Relaxed point defects in Zn3MoN4 (Pmn21)

Each is one defect in a periodic cell, named by the atoms that it adds and removes. Nearby atoms may have rearranged, and its site needn't be the most stable one. Unless it was free, the lattice is the bulk crystal's, which may come from another functional.

C in place of one N atom (CMo8N31Zn24, charge +1, atomic moments summing to 1.4 μB), loosely relaxed in r2SCAN:
64
Lattice="6.4994 5.6224 -5.2961 6.4994 -5.6224 -5.2961 -6.4994 5.6224 -5.2961" pbc="T T T"
Mo 6.495 4.562 -13.26
N 4.945 3.761 -12.619
N 8.046 3.762 -12.62
N 3.261 6.583 -12.457
Zn -0.004 0.938 -10.581
Mo 3.24 0.946 -10.589
Zn 6.495 0.943 -10.584
Mo 9.749 0.946 -10.59
Zn 4.86 3.747 -10.587
Zn 8.133 3.747 -10.587
Zn 1.627 3.759 -10.602
Mo 3.247 6.573 -10.597
Zn 1.639 9.37 -10.616
N 1.698 1.835 -9.97
N 4.774 1.828 -9.978
N 8.216 1.828 -9.976
N 3.247 4.819 -9.981
N 1.718 7.451 -9.976
N -0.003 4.672 -9.8
N 6.497 4.665 -9.807
N -0.002 10.249 -9.808
Zn 3.25 -0.944 -7.954
Zn 9.741 -0.945 -7.954
Zn -1.637 1.923 -7.956
Zn 1.628 1.924 -7.956
Zn 4.881 1.862 -7.954
Zn 8.111 1.862 -7.953
Mo 6.495 -0.955 -7.946
Mo -0.004 4.692 -7.948
Zn 3.263 4.686 -7.949
Mo 6.496 4.664 -7.948
Zn -1.641 7.462 -7.947
Zn 1.632 7.462 -7.946
N 4.96 -1.835 -7.329
N 8.031 -1.835 -7.331
C -0.005 0.828 -7.338
N 6.496 0.805 -7.32
N -1.543 3.818 -7.325
N 1.536 3.819 -7.326
N 4.964 3.777 -7.336
N 8.029 3.778 -7.338
N -0.004 6.444 -7.321
N 3.23 0.962 -7.162
N -3.268 6.577 -7.146
N 3.262 6.578 -7.147
Zn 4.866 -1.864 -5.304
Zn 6.496 0.943 -5.293
Mo 3.244 0.95 -5.302
Zn 4.856 3.747 -5.319
Zn -1.634 3.761 -5.302
Zn 1.628 3.762 -5.304
Zn -0.003 0.956 -5.232
N 4.793 -3.788 -4.675
N 3.246 -0.803 -4.685
N -1.717 1.838 -4.677
N 1.71 1.84 -4.678
N 4.774 1.827 -4.681
N -3.258 4.814 -4.68
N 3.252 4.813 -4.681
N -0.003 4.664 -4.501
Zn 3.231 -0.936 -2.653
Zn -1.61 1.867 -2.637
Zn 1.606 1.867 -2.638
N -0.002 0.793 -2.022

C in place of one N atom (CMo8N31Zn24, charge +3), loosely relaxed in r2SCAN:
64
Lattice="6.4994 5.6224 -5.2961 6.4994 -5.6224 -5.2961 -6.4994 5.6224 -5.2961" pbc="T T T"
Zn 3.28 4.706 -13.251
Mo 6.499 4.655 -13.25
N 4.95 3.797 -12.607
N 8.049 3.797 -12.608
N 3.25 6.559 -12.465
Zn 1.864 3.626 -10.782
Zn 1.594 9.413 -10.652
Mo 3.252 0.935 -10.616
Mo 9.748 0.935 -10.616
Zn 4.854 3.781 -10.588
Zn 8.146 3.782 -10.589
Zn 0 6.595 -10.588
Mo 3.233 6.554 -10.621
Zn 6.5 1.09 -10.312
N 1.746 7.509 -10.052
N 1.706 1.834 -10.023
N 4.756 1.852 -9.974
N 8.244 1.853 -9.973
N 3.164 4.795 -9.962
N 6.5 4.646 -9.826
N 0.001 10.295 -9.8
C 0.001 5.605 -8.722
Mo 6.499 -0.973 -8.065
Zn 3.22 -0.917 -7.955
Zn -1.609 1.783 -8.009
Zn 1.611 1.783 -8.008
Zn 3.229 4.648 -7.95
Mo 6.5 4.649 -7.974
Zn -1.766 7.619 -8.042
Zn 1.768 7.619 -8.043
Zn 4.851 1.874 -7.923
Zn 8.149 1.874 -7.923
Zn -3.226 4.648 -7.95
N 0.001 6.434 -7.741
N 4.992 -1.853 -7.431
N 8.008 -1.853 -7.431
N 4.96 3.779 -7.361
N 8.04 3.78 -7.361
N 6.5 0.718 -7.343
N 0.001 0.779 -7.346
N -1.581 3.636 -7.28
N 1.583 3.636 -7.28
N 3.251 0.937 -7.168
N -3.205 6.553 -7.172
N 3.206 6.553 -7.172
Mo 0.001 4.458 -7.013
Zn 4.637 -1.996 -5.485
Zn 4.907 3.79 -5.356
Zn 6.501 -4.699 -5.323
Zn 0.001 0.905 -5.328
Mo 3.267 0.931 -5.324
Zn -1.807 3.635 -5.133
Zn 1.81 3.635 -5.132
N 4.754 1.886 -4.756
N 0.001 4.692 -4.761
N 4.796 -3.789 -4.728
N 3.336 -0.828 -4.666
N -1.713 1.75 -4.671
N 1.713 1.75 -4.669
N -3.283 4.823 -4.675
N 3.285 4.824 -4.675
Zn -1.605 1.781 -2.661
Zn 1.606 1.78 -2.66
N 0.001 0.776 -2.036

C in place of one N atom (CMo8N31Zn24, charge +2, atomic moments summing to 0.8 μB), loosely relaxed in r2SCAN:
64
Lattice="6.4994 5.6224 -5.2961 6.4994 -5.6224 -5.2961 -6.4994 5.6224 -5.2961" pbc="T T T"
Zn 3.267 4.687 -13.232
Mo 6.499 4.659 -13.245
N 4.96 3.78 -12.611
N 8.039 3.781 -12.611
N 3.254 6.555 -12.465
Zn 1.847 3.648 -10.693
Mo 3.265 0.938 -10.605
Mo 9.735 0.938 -10.605
Zn 4.871 3.764 -10.588
Zn 8.129 3.764 -10.589
Mo 3.245 6.563 -10.62
Zn 1.609 9.428 -10.643
Zn 6.501 0.926 -10.333
N 1.75 7.517 -10.082
N 1.718 1.829 -9.992
N 4.79 1.832 -9.984
N 8.211 1.833 -9.983
N 3.202 4.807 -9.948
N 6.5 4.659 -9.823
N 0.001 10.302 -9.797
C 0.001 5.475 -9.001
N 0.001 6.36 -8.055
Zn -1.735 7.6 -8.073
Zn 1.736 7.601 -8.073
Mo 6.499 -1 -7.96
Zn -1.609 1.821 -7.972
Zn 1.61 1.821 -7.972
Mo 6.5 4.662 -7.97
Zn 3.232 -0.935 -7.936
Zn 4.854 1.878 -7.938
Zn 8.146 1.879 -7.937
Zn -3.238 4.665 -7.936
Zn 3.24 4.665 -7.935
N 6.5 0.778 -7.398
N 4.968 3.786 -7.354
N 8.032 3.788 -7.355
N 4.968 -1.865 -7.339
N 8.031 -1.865 -7.339
N 0.001 0.781 -7.333
N 3.247 0.932 -7.169
N -1.626 3.674 -7.244
N 1.628 3.674 -7.245
Mo 0.001 4.521 -7.181
N -3.194 6.57 -7.165
N 3.196 6.571 -7.164
Zn 4.653 -1.974 -5.396
Zn 6.5 0.974 -5.415
Zn 6.501 -4.682 -5.303
Zn 0.001 0.925 -5.311
Mo 3.254 0.941 -5.324
Zn 4.893 3.805 -5.347
Zn -1.758 3.662 -5.17
Zn 1.761 3.662 -5.17
N 4.751 1.893 -4.786
N 4.783 -3.794 -4.697
N 3.298 -0.816 -4.653
N -1.715 1.77 -4.657
N 1.716 1.771 -4.656
N -3.27 4.828 -4.657
N 3.272 4.828 -4.657
N 0.001 4.569 -4.56
Zn -1.612 1.801 -2.645
Zn 1.613 1.801 -2.644
N 0 0.786 -2.021

C in place of one N atom (CMo20N79Zn60, charge -1), loosely relaxed in r2SCAN:
160
Lattice="-12.9987 0 0 -6.4994 -5.6224 10.5921 -6.4994 11.2448 5.2961" pbc="T T T"
Mo -13.001 -0.974 2.646
Zn -9.755 -0.941 2.649
Zn -3.253 -0.945 2.65
Zn -11.405 1.904 2.64
Zn -8.13 1.875 2.65
Zn -4.878 1.868 2.647
Mo -13.029 4.683 2.625
Mo -6.492 4.672 2.645
Zn -3.243 4.681 2.648
Mo -6.501 -0.954 2.651
Zn -14.609 1.875 2.654
Zn -9.786 4.674 2.652
C -11.488 3.802 3.241
N -13.007 0.772 3.261
N -6.502 0.805 3.263
N -14.574 3.767 3.267
N -8.023 3.796 3.257
N -4.961 3.785 3.263
N -6.495 6.432 3.268
N -13.003 6.463 3.275
N -9.756 0.947 3.451
N -3.252 0.948 3.451
N -16.251 6.589 3.45
N -9.73 6.599 3.464
Zn -11.386 3.769 5.242
Zn -14.633 -1.866 5.29
Zn -11.361 -1.866 5.295
Zn -8.135 -1.863 5.292
Zn -4.865 -1.866 5.299
Zn -12.99 0.947 5.288
Zn -6.502 0.941 5.298
Mo -16.247 0.951 5.3
Mo -9.75 0.952 5.298
Zn -14.62 3.754 5.271
Zn -8.149 3.762 5.282
Zn -4.859 3.755 5.289
Mo -16.249 6.576 5.299
Zn -12.994 6.556 5.28
Mo -9.743 6.583 5.309
Zn -6.503 6.56 5.297
Zn -17.864 9.372 5.296
Zn -14.627 9.369 5.293
Zn -11.365 9.369 5.293
Zn -8.131 9.372 5.296
N -16.245 -0.808 5.917
N -9.748 -0.809 5.919
N -14.708 1.831 5.91
N -11.281 1.834 5.916
N -8.209 1.841 5.906
N -4.786 1.836 5.908
N -16.245 4.818 5.915
N -9.748 4.826 5.925
N -17.79 7.454 5.914
N -14.712 7.455 5.917
N -11.287 7.46 5.921
N -8.2 7.462 5.923
N -16.244 10.429 5.911
N -9.75 10.437 5.913
N -12.998 -0.961 6.094
N -6.499 -0.962 6.097
N -13.014 4.669 6.13
N -6.5 4.656 6.096
N -19.498 10.28 6.089
N -12.997 10.282 6.097
Zn -17.88 -3.753 7.946
Zn -14.615 -3.758 7.939
Zn -11.383 -3.755 7.942
Zn -8.12 -3.753 7.941
Mo -12.994 -0.954 7.943
Mo -6.495 -0.955 7.949
Zn -9.743 -0.935 7.948
Zn -17.879 1.868 7.936
Zn -14.611 1.871 7.937
Zn -11.378 1.875 7.934
Zn -8.115 1.869 7.933
Mo -19.496 4.665 7.945
Zn -16.244 4.682 7.943
Zn -9.752 4.683 7.946
Zn -17.885 7.485 7.938
Zn -14.613 7.486 7.94
Zn -11.39 7.489 7.942
Zn -8.116 7.483 7.943
Zn -16.243 -0.936 7.952
Mo -13.001 4.669 7.965
N -17.954 -1.835 8.554
N -14.53 -1.839 8.555
N -11.456 -1.836 8.557
N -8.036 -1.838 8.557
N -12.994 0.804 8.561
N -6.498 0.808 8.556
N -17.957 3.786 8.559
N -14.543 3.784 8.569
N -11.454 3.785 8.567
N -8.036 3.787 8.56
N -19.498 6.422 8.565
N -13.001 6.434 8.577
N -21.044 9.399 8.561
N -17.958 9.398 8.564
N -14.537 9.408 8.559
N -11.465 9.408 8.565
N -16.245 0.967 8.732
N -9.747 0.965 8.741
N -16.25 6.582 8.746
N -9.753 6.585 8.751
Zn -19.5 -4.687 10.594
Mo -16.24 -4.679 10.587
Zn -13 -4.682 10.598
Mo -9.75 -4.67 10.594
Zn -17.868 -1.867 10.609
Zn -14.625 -1.868 10.587
Zn -11.365 -1.867 10.586
Zn -8.125 -1.864 10.595
Zn -19.492 0.928 10.602
Zn -12.99 0.937 10.596
Mo -16.238 0.964 10.587
Mo -9.749 0.959 10.593
Zn -17.863 3.748 10.589
Zn -21.132 3.753 10.587
Zn -14.633 3.751 10.591
Zn -11.366 3.755 10.587
Zn -19.496 6.558 10.596
Mo -16.248 6.577 10.596
Zn -12.998 6.562 10.601
Mo -9.749 6.578 10.599
N -17.777 -3.812 11.182
N -14.709 -3.784 11.21
N -11.286 -3.786 11.209
N -8.214 -3.796 11.206
N -16.225 -0.79 11.186
N -9.754 -0.8 11.202
N -21.212 1.84 11.203
N -17.777 1.836 11.209
N -14.696 1.839 11.209
N -11.286 1.841 11.211
N -16.248 4.819 11.212
N -9.748 4.818 11.211
N -21.206 7.458 11.207
N -17.786 7.458 11.209
N -14.711 7.459 11.208
N -11.286 7.458 11.211
N -19.496 -0.965 11.336
N -12.994 -0.963 11.385
N -19.497 4.659 11.39
N -13 4.661 11.394
Zn -17.886 1.848 13.248
Zn -21.103 1.862 13.238
Zn -14.61 1.869 13.236
Zn -11.38 1.868 13.238
Zn -22.748 4.681 13.243
Mo -19.496 4.668 13.242
Zn -16.252 4.681 13.244
Mo -12.999 4.669 13.243
N -21.036 3.792 13.855
N -17.96 3.79 13.855
N -14.537 3.791 13.857
N -11.461 3.788 13.858
N -19.497 6.428 13.861
N -13.002 6.429 13.855
N -22.745 6.581 14.029
N -16.249 6.583 14.038

C in place of one N atom (CMo20N79Zn60, atomic moments summing to 0.7 μB), relaxed in r2SCAN:
160
Lattice="-12.9987 0 0 -6.4994 -5.6224 10.5921 -6.4994 11.2448 5.2961" pbc="T T T"
Mo -13.001 -0.96 2.648
Zn -9.752 -0.949 2.644
Zn -3.254 -0.942 2.65
Zn -14.616 1.863 2.639
Zn -11.39 1.873 2.614
Zn -8.118 1.862 2.648
Zn -4.88 1.864 2.643
Mo -13.065 4.689 2.628
Zn -3.274 4.692 2.648
Mo -6.499 -0.956 2.652
Zn -9.718 4.673 2.687
Mo -6.49 4.668 2.652
C -11.478 3.768 3.249
N -13.003 0.797 3.26
N -6.497 0.803 3.267
N -14.571 3.781 3.273
N -8.013 3.778 3.277
N -4.96 3.78 3.269
N -6.498 6.427 3.27
N -13.017 6.453 3.266
N -9.748 0.942 3.443
N -3.249 0.957 3.449
N -16.251 6.586 3.451
N -9.746 6.585 3.461
Zn -14.634 -1.864 5.294
Zn -11.367 -1.866 5.294
Zn -8.137 -1.864 5.291
Zn -4.865 -1.866 5.299
Zn -12.995 0.946 5.289
Zn -6.497 0.939 5.297
Mo -16.244 0.956 5.299
Mo -9.748 0.956 5.288
Zn -14.626 3.761 5.301
Zn -11.334 3.794 5.301
Zn -8.119 3.755 5.303
Zn -4.856 3.754 5.297
Mo -16.249 6.578 5.302
Zn -13 6.569 5.285
Mo -9.741 6.59 5.313
Zn -6.501 6.562 5.301
Zn -17.866 9.375 5.293
Zn -14.627 9.375 5.293
Zn -11.366 9.376 5.294
Zn -8.132 9.381 5.293
N -16.247 -0.801 5.92
N -9.753 -0.799 5.914
N -14.706 1.84 5.91
N -8.21 1.835 5.905
N -4.784 1.835 5.912
N -11.287 1.853 5.894
N -16.244 4.821 5.921
N -9.72 4.835 5.936
N -17.788 7.458 5.915
N -14.713 7.459 5.917
N -11.287 7.46 5.919
N -8.202 7.469 5.922
N -16.247 10.432 5.908
N -9.749 10.442 5.914
N -13 -0.955 6.096
N -6.501 -0.961 6.097
N -12.992 4.671 6.1
N -6.488 4.662 6.102
N -19.498 10.281 6.094
N -12.998 10.283 6.098
Zn -17.883 -3.752 7.946
Zn -14.616 -3.752 7.943
Zn -11.385 -3.752 7.942
Zn -8.122 -3.753 7.938
Mo -12.999 -0.95 7.945
Mo -6.499 -0.953 7.946
Zn -9.748 -0.932 7.945
Zn -17.877 1.867 7.94
Zn -14.615 1.869 7.94
Zn -11.381 1.877 7.927
Zn -8.116 1.87 7.934
Zn -17.887 7.488 7.942
Zn -14.615 7.488 7.944
Zn -11.39 7.492 7.945
Zn -16.247 -0.938 7.954
Mo -19.493 4.666 7.951
Zn -16.246 4.687 7.953
Mo -12.997 4.67 7.951
Zn -9.743 4.691 7.963
Zn -8.113 7.491 7.951
N -17.96 -1.832 8.566
N -14.534 -1.832 8.564
N -11.46 -1.831 8.557
N -8.04 -1.834 8.553
N -12.995 0.81 8.56
N -6.499 0.809 8.556
N -17.955 3.785 8.564
N -14.535 3.787 8.561
N -11.457 3.791 8.56
N -8.034 3.785 8.561
N -19.499 6.425 8.569
N -13 6.427 8.57
N -21.039 9.41 8.563
N -17.962 9.405 8.561
N -14.537 9.407 8.56
N -11.461 9.409 8.566
N -9.752 0.969 8.74
N -16.251 6.587 8.747
N -16.245 0.961 8.755
N -9.752 6.592 8.75
Zn -19.509 -4.689 10.586
Mo -16.244 -4.677 10.585
Zn -13.002 -4.682 10.596
Mo -9.752 -4.667 10.593
Zn -17.87 -1.873 10.605
Zn -14.633 -1.869 10.595
Zn -11.368 -1.867 10.584
Zn -8.136 -1.868 10.579
Zn -19.493 0.946 10.589
Zn -12.994 0.936 10.595
Mo -16.246 0.95 10.606
Mo -9.75 0.958 10.591
Zn -21.132 3.756 10.588
Zn -17.865 3.755 10.592
Zn -14.637 3.751 10.589
Zn -11.367 3.755 10.587
Zn -19.497 6.561 10.601
Mo -16.25 6.579 10.596
Zn -12.999 6.561 10.601
Mo -9.75 6.581 10.6
N -17.79 -3.809 11.177
N -14.714 -3.786 11.211
N -11.289 -3.784 11.207
N -8.214 -3.786 11.205
N -16.25 -0.812 11.235
N -9.751 -0.803 11.208
N -21.212 1.838 11.204
N -17.779 1.837 11.213
N -14.708 1.833 11.213
N -11.286 1.838 11.208
N -16.248 4.819 11.211
N -9.751 4.818 11.208
N -21.209 7.462 11.21
N -17.787 7.461 11.21
N -14.712 7.461 11.207
N -11.288 7.46 11.213
N -12.998 -0.963 11.394
N -19.511 -0.948 11.364
N -19.499 4.659 11.393
N -13.002 4.657 11.391
Zn -21.119 1.879 13.236
Zn -17.891 1.858 13.248
Zn -14.614 1.868 13.241
Zn -11.384 1.869 13.239
Zn -22.755 4.683 13.24
Mo -19.499 4.67 13.244
Zn -16.256 4.683 13.243
Mo -13.003 4.665 13.24
N -21.041 3.796 13.856
N -17.963 3.787 13.858
N -14.542 3.787 13.856
N -11.465 3.786 13.855
N -19.499 6.43 13.86
N -13.005 6.426 13.851
N -22.746 6.582 14.031
N -16.252 6.585 14.039

Ni in place of one Zn atom (Mo8N32NiZn23, atomic moments summing to 1.9 μB), loosely relaxed in r2SCAN:
64
Lattice="6.4994 5.6224 -5.2961 6.4994 -5.6224 -5.2961 -6.4994 5.6224 -5.2961" pbc="T T T"
Mo 6.498 4.684 -13.255
N 4.971 3.789 -12.634
N 8.025 3.789 -12.634
N 3.249 6.58 -12.447
Mo 3.258 0.938 -10.604
Zn 6.498 0.94 -10.592
Mo 9.738 0.938 -10.604
Ni -0.001 0.978 -10.57
Zn 1.635 3.745 -10.605
Zn 4.871 3.758 -10.601
Zn 8.125 3.758 -10.601
Mo 3.245 6.574 -10.593
Zn 1.627 9.389 -10.59
N 1.724 1.813 -9.988
N 4.785 1.836 -9.983
N 8.212 1.837 -9.981
N 3.246 4.814 -9.978
N 1.71 7.46 -9.98
N -0.001 4.654 -9.808
N 6.498 4.671 -9.779
N -0.001 10.356 -9.822
Mo 6.498 -0.961 -7.953
Zn -1.623 1.862 -7.956
Zn 1.621 1.862 -7.955
Zn 4.885 1.865 -7.954
Zn 8.113 1.865 -7.953
Mo -0.002 4.664 -7.953
Zn -1.614 7.488 -7.952
Zn 1.613 7.488 -7.951
Zn 3.249 -0.948 -7.943
Zn 9.748 -0.947 -7.944
Zn 3.251 4.675 -7.946
Mo 6.499 4.675 -7.924
N 4.964 -1.842 -7.333
N 8.033 -1.842 -7.334
N -0.001 0.803 -7.318
N 6.499 0.794 -7.333
N -1.536 3.778 -7.337
N 1.533 3.779 -7.338
N 4.966 3.78 -7.322
N 8.031 3.781 -7.323
N -0.001 6.416 -7.329
N 3.25 0.957 -7.151
N -3.246 6.575 -7.163
N 3.245 6.575 -7.163
Zn 4.863 -1.878 -5.308
Zn -0.001 0.945 -5.284
Zn 6.498 0.937 -5.301
Mo 3.251 0.951 -5.297
Zn -1.636 3.748 -5.306
Zn 1.634 3.748 -5.307
Zn 4.871 3.767 -5.294
N 4.773 -3.81 -4.693
N 3.251 -0.809 -4.682
N -1.717 1.827 -4.677
N 1.714 1.828 -4.677
N 4.787 1.838 -4.685
N -3.243 4.808 -4.676
N 3.241 4.808 -4.676
N -0.001 4.657 -4.51
Zn 3.247 -0.947 -2.65
Zn -1.61 1.856 -2.642
Zn 1.609 1.856 -2.643
N -0.001 0.801 -1.965

Ni in place of one Zn atom (Mo8N32NiZn23, charge +2, atomic moments summing to 1.9 μB), loosely relaxed in r2SCAN:
64
Lattice="6.4994 5.6224 -5.2961 6.4994 -5.6224 -5.2961 -6.4994 5.6224 -5.2961" pbc="T T T"
Mo 6.521 4.668 -13.25
N 4.989 3.812 -12.63
N 8.026 3.776 -12.635
N 3.266 6.581 -12.462
Zn 6.501 0.934 -10.582
Mo 9.741 0.946 -10.6
Mo 3.249 0.954 -10.569
Zn 8.127 3.746 -10.589
Zn 1.631 3.759 -10.581
Zn 4.869 3.757 -10.595
Zn -0.005 6.567 -10.584
Mo 3.254 6.575 -10.603
Zn 1.632 9.371 -10.622
N 4.78 1.83 -9.974
N 8.21 1.831 -9.981
N 3.243 4.815 -9.983
N 1.719 7.458 -9.985
N 1.678 1.835 -9.88
N -0.022 4.669 -9.787
N 6.501 4.677 -9.813
N 0.009 10.259 -9.792
Zn 3.244 -0.944 -7.95
Zn 9.744 -0.944 -7.953
Zn -1.623 1.881 -7.973
Ni 1.607 1.874 -7.952
Zn 8.113 1.865 -7.953
Zn 3.265 4.678 -7.95
Mo 6.498 4.673 -7.953
Zn 1.622 7.471 -7.961
Mo 6.492 -0.962 -7.943
Zn 4.878 1.874 -7.947
Mo -0.011 4.66 -7.948
Zn -1.608 7.49 -7.938
N 0.091 0.887 -7.362
N 4.949 -1.832 -7.334
N 8.031 -1.833 -7.312
N 6.479 0.802 -7.32
N 1.546 3.69 -7.345
N -1.541 3.795 -7.332
N 4.969 3.781 -7.332
N 8.032 3.787 -7.342
N 0.004 6.404 -7.323
N 3.156 1.013 -7.199
N 3.244 6.564 -7.16
N -3.247 6.593 -7.116
Zn 6.481 -4.686 -5.292
Zn 4.857 -1.873 -5.308
Zn 0.01 0.946 -5.279
Mo 3.23 0.968 -5.295
Zn -1.631 3.755 -5.302
Zn 1.642 3.753 -5.29
Zn 4.86 3.756 -5.309
N 4.78 -3.792 -4.688
N 3.244 -0.788 -4.696
N -1.71 1.834 -4.691
N 1.724 1.839 -4.651
N 4.768 1.832 -4.679
N -3.248 4.822 -4.68
N 3.248 4.812 -4.679
N 0.003 4.652 -4.502
Zn 3.235 -0.93 -2.651
Zn -1.621 1.858 -2.652
Zn 1.611 1.869 -2.62
N 0.007 0.802 -2.018

Ni in place of one Zn atom (Mo8N32NiZn23, charge +4, atomic moments summing to 1.8 μB), loosely relaxed in r2SCAN:
64
Lattice="6.4994 5.6224 -5.2961 6.4994 -5.6224 -5.2961 -6.4994 5.6224 -5.2961" pbc="T T T"
Mo 6.53 4.666 -13.242
N 4.996 3.808 -12.63
N 8.029 3.768 -12.631
N 3.273 6.581 -12.467
Zn 6.499 0.919 -10.583
Mo 9.738 0.941 -10.597
Mo 3.241 0.967 -10.553
Zn 8.126 3.743 -10.581
Zn 1.625 3.772 -10.591
Zn 4.874 3.759 -10.599
Zn -0.002 6.57 -10.588
Mo 3.257 6.577 -10.608
Zn 1.638 9.365 -10.623
N 4.781 1.824 -9.97
N 8.203 1.83 -9.985
N 3.242 4.81 -9.987
N 1.719 7.456 -9.989
N 1.656 1.864 -9.842
N -0.034 4.674 -9.789
N 6.499 4.675 -9.81
N 0.015 10.259 -9.783
Zn 3.244 -0.939 -7.957
Zn 9.749 -0.94 -7.958
Zn -1.622 1.883 -7.969
Ni 1.607 1.867 -7.951
Mo -0.013 4.648 -7.957
Zn 3.271 4.676 -7.969
Mo 6.5 4.667 -7.95
Zn 1.626 7.474 -7.97
Mo 6.492 -0.964 -7.946
Zn 4.885 1.869 -7.936
Zn 8.111 1.854 -7.948
Zn -1.608 7.496 -7.934
N 0.108 0.906 -7.361
N 1.558 3.661 -7.373
N 4.943 -1.831 -7.334
N 8.031 -1.834 -7.314
N 6.478 0.799 -7.322
N -1.546 3.805 -7.34
N 4.969 3.784 -7.338
N 8.037 3.789 -7.349
N 0.01 6.403 -7.328
N 3.136 1.02 -7.202
N 3.246 6.558 -7.162
N -3.251 6.608 -7.101
Zn 6.471 -4.693 -5.285
Zn 4.85 -1.869 -5.31
Zn 0.006 0.947 -5.256
Mo 3.231 0.968 -5.29
Zn 1.651 3.734 -5.289
Zn 4.869 3.749 -5.314
Zn -1.635 3.752 -5.303
N 4.776 -3.791 -4.688
N 3.239 -0.788 -4.689
N -1.71 1.835 -4.692
N 4.77 1.829 -4.679
N -3.249 4.831 -4.69
N 3.254 4.804 -4.691
N 1.725 1.829 -4.643
N 0.01 4.643 -4.511
Zn -1.624 1.87 -2.655
Zn 3.232 -0.914 -2.645
Zn 1.613 1.877 -2.617
N 0.004 0.811 -2.011

Ni in place of one Zn atom (Mo8N32NiZn23, charge -1, atomic moments summing to 1 μB), loosely relaxed in r2SCAN:
64
Lattice="6.4994 5.6224 -5.2961 6.4994 -5.6224 -5.2961 -6.4994 5.6224 -5.2961" pbc="T T T"
Zn 3.252 4.676 -13.239
Mo 6.498 4.676 -13.248
N 4.956 3.786 -12.623
N 8.041 3.787 -12.624
N 3.247 6.583 -12.447
Mo 3.242 0.939 -10.602
Zn 6.498 0.949 -10.589
Mo 9.753 0.94 -10.602
Zn 1.619 3.714 -10.598
Zn 4.869 3.757 -10.598
Zn 8.128 3.758 -10.599
Mo 3.244 6.572 -10.595
Zn 1.627 9.399 -10.597
N 1.715 1.796 -9.983
N 4.781 1.838 -9.98
N 8.215 1.839 -9.979
N 3.233 4.812 -9.982
N 1.71 7.462 -9.986
N -0.001 4.662 -9.807
N 6.499 4.671 -9.796
N -0.001 10.289 -9.786
Mo 6.498 -0.951 -7.953
Zn -1.601 1.851 -7.957
Zn 1.6 1.851 -7.956
Zn 4.88 1.878 -7.958
Zn 8.117 1.878 -7.957
Mo -0.001 4.667 -7.953
Zn -1.618 7.495 -7.954
Zn 1.617 7.495 -7.953
Zn 3.246 -0.947 -7.943
Zn 3.249 4.681 -7.948
Mo 6.498 4.692 -7.929
N 4.969 -1.834 -7.329
N 8.028 -1.833 -7.33
N -0.001 0.821 -7.29
N 6.498 0.805 -7.333
N -1.533 3.781 -7.337
N 1.532 3.781 -7.338
N 4.955 3.79 -7.327
N 8.042 3.791 -7.328
N -0.001 6.421 -7.33
N 3.251 0.961 -7.151
N -3.249 6.583 -7.172
N 3.248 6.583 -7.172
Ni 6.499 -4.692 -5.3
Zn 4.878 -1.908 -5.302
Zn -0.001 0.937 -5.281
Mo 3.252 0.949 -5.299
Zn 6.498 0.943 -5.302
Zn -1.639 3.75 -5.306
Zn 1.638 3.75 -5.307
Zn 4.87 3.776 -5.3
N 4.782 -3.827 -4.688
N 3.265 -0.811 -4.686
N -1.724 1.832 -4.674
N 1.722 1.833 -4.673
N 4.787 1.839 -4.69
N -3.243 4.802 -4.67
N 3.241 4.802 -4.67
N -0.001 4.658 -4.513
Zn 3.249 -0.941 -2.652
Zn -1.609 1.861 -2.64
Zn 1.609 1.861 -2.639
N -0.001 0.809 -2.002

Ni in place of one Zn atom (Mo8N32NiZn23, charge +3, atomic moments summing to 1.1 μB), loosely relaxed in r2SCAN:
64
Lattice="6.4994 5.6224 -5.2961 6.4994 -5.6224 -5.2961 -6.4994 5.6224 -5.2961" pbc="T T T"
Mo 6.513 4.676 -13.247
N 4.983 3.808 -12.63
N 8.018 3.778 -12.633
N 3.263 6.58 -12.459
Zn 6.499 0.915 -10.581
Mo 9.735 0.945 -10.604
Mo 3.241 0.959 -10.563
Zn 8.105 3.736 -10.59
Zn 1.621 3.752 -10.582
Zn 4.865 3.753 -10.6
Mo 3.249 6.575 -10.601
Zn 1.626 9.364 -10.622
N 4.779 1.829 -9.972
N 8.206 1.826 -9.977
N 3.239 4.807 -9.981
N 1.708 7.451 -9.985
N 1.679 1.833 -9.88
N -0.03 4.661 -9.789
N 6.49 4.672 -9.808
N 0.003 10.253 -9.792
Zn 3.234 -0.937 -7.953
Zn 9.741 -0.941 -7.958
Zn -1.634 1.879 -7.974
Ni 1.604 1.873 -7.95
Zn 3.25 4.675 -7.958
Zn 1.62 7.484 -7.964
Mo 6.485 -0.967 -7.938
Zn 4.877 1.866 -7.946
Zn 8.111 1.855 -7.95
Mo -0.012 4.645 -7.948
Mo 6.491 4.666 -7.949
Zn -1.615 7.494 -7.934
N 0.077 0.887 -7.357
N 4.938 -1.836 -7.33
N 8.025 -1.839 -7.308
N 6.474 0.799 -7.322
N 1.537 3.691 -7.338
N -1.552 3.799 -7.335
N 4.96 3.783 -7.333
N 8.026 3.784 -7.345
N 0.002 6.404 -7.324
N 3.157 1.015 -7.193
N 3.235 6.562 -7.164
N -3.254 6.591 -7.117
Zn 6.475 -4.701 -5.292
Zn 4.85 -1.878 -5.309
Zn 0.001 0.94 -5.281
Zn 6.487 0.938 -5.295
Mo 3.225 0.965 -5.294
Zn -1.635 3.749 -5.304
Zn 1.638 3.745 -5.286
Zn 4.858 3.745 -5.31
N 4.773 -3.795 -4.689
N 3.231 -0.799 -4.695
N -1.716 1.828 -4.688
N 4.764 1.824 -4.674
N -3.254 4.817 -4.687
N 3.246 4.806 -4.687
N 1.718 1.83 -4.646
N -0.001 4.642 -4.497
Zn 3.226 -0.927 -2.656
Zn -1.637 1.866 -2.655
Zn 1.613 1.872 -2.619
N -0.003 0.808 -2.02
